Relaxed point defects in V5SiC2 (I4/mcm)

Each is one defect in a periodic cell, named by the atoms that it adds and removes. Nearby atoms may have rearranged, and its site needn't be the most stable one. Unless it was free, the lattice is the bulk crystal's, which may come from another functional.

One interstitial O atom (C20OSi10V50), relaxed in LDA with the lattice free:
81
Lattice="8.4579 -2.8193 -5.1747 2.8193 8.4579 -5.1747 2.8193 8.4579 5.1747" pbc="T T T"
O 8.458 5.636 -7.768
V 9.343 0.871 -6.55
V 10.418 3.675 -6.547
V 7.523 4.704 -6.494
V 9.393 6.567 -6.494
V 6.498 7.596 -6.547
V 10.403 9.34 -6.547
C 13.307 12.057 -5.257
C 7.638 0.819 -5.181
V 8.452 2.811 -5.179
C 9.284 4.811 -5.162
V 5.63 5.631 -5.178
C 7.633 6.46 -5.162
C 4.817 7.634 -5.181
V 8.464 8.46 -5.179
C 6.459 9.279 -5.18
C 12.097 9.266 -5.188
C 9.279 10.453 -5.181
V 11.282 11.266 -5.183
C 6.421 3.606 -5.104
C 10.495 7.666 -5.104
V 12.209 13.159 -3.868
V 7.599 -0.862 -3.815
V 9.339 0.879 -3.81
V 6.525 1.934 -3.8
V 4.746 3.703 -3.795
V 10.393 3.699 -3.809
V 7.573 4.751 -3.796
V 3.705 6.51 -3.814
V 9.343 6.52 -3.796
V 6.524 7.572 -3.809
V 4.765 9.34 -3.811
V 10.392 9.337 -3.8
V 7.577 10.392 -3.81
V 9.317 12.134 -3.815
Si 5.638 0.038 -2.591
Si 2.82 2.816 -2.589
Si 8.458 2.813 -2.593
Si 5.635 5.636 -2.593
Si 2.86 8.455 -2.596
Si 8.458 8.459 -2.593
Si 11.278 11.234 -2.591
Si 5.639 11.274 -2.597
Si 8.417 14.093 -2.596
V 1.938 0.878 -1.376
V 4.754 1.942 -1.375
V 6.522 3.701 -1.377
V 3.702 4.754 -1.376
V 9.342 4.75 -1.39
V 7.574 6.521 -1.39
V 4.757 7.569 -1.387
V 10.395 7.57 -1.377
V 6.526 9.348 -1.392
V 3.713 10.39 -1.374
V 9.333 10.389 -1.372
V 7.565 12.158 -1.374
V 4.752 13.201 -1.392
V 6.521 14.979 -1.387
C 6.428 7.672 -0.082
C 0.824 1.996 -0.006
V 2.82 2.816 -0.006
C 4.815 3.637 -0.006
C 1.999 4.812 -0.006
C 7.634 4.81 -0.025
V 5.634 5.642 -0.008
C 3.641 6.456 -0.006
C 9.283 6.461 -0.025
V 2.828 8.459 -0.003
V 8.454 8.463 -0.008
C 4.828 9.274 0.001
C 7.639 10.463 -0.013
V 5.639 11.274 -0.006
C 6.45 13.274 0.001
V 7.527 6.57 1.307
V 3.694 4.751 1.364
V 4.754 7.58 1.36
V 6.523 9.348 1.362
V 3.712 10.387 1.38
V 4.755 13.2 1.362
Si 2.823 8.455 2.581
V 2.825 8.449 5.167
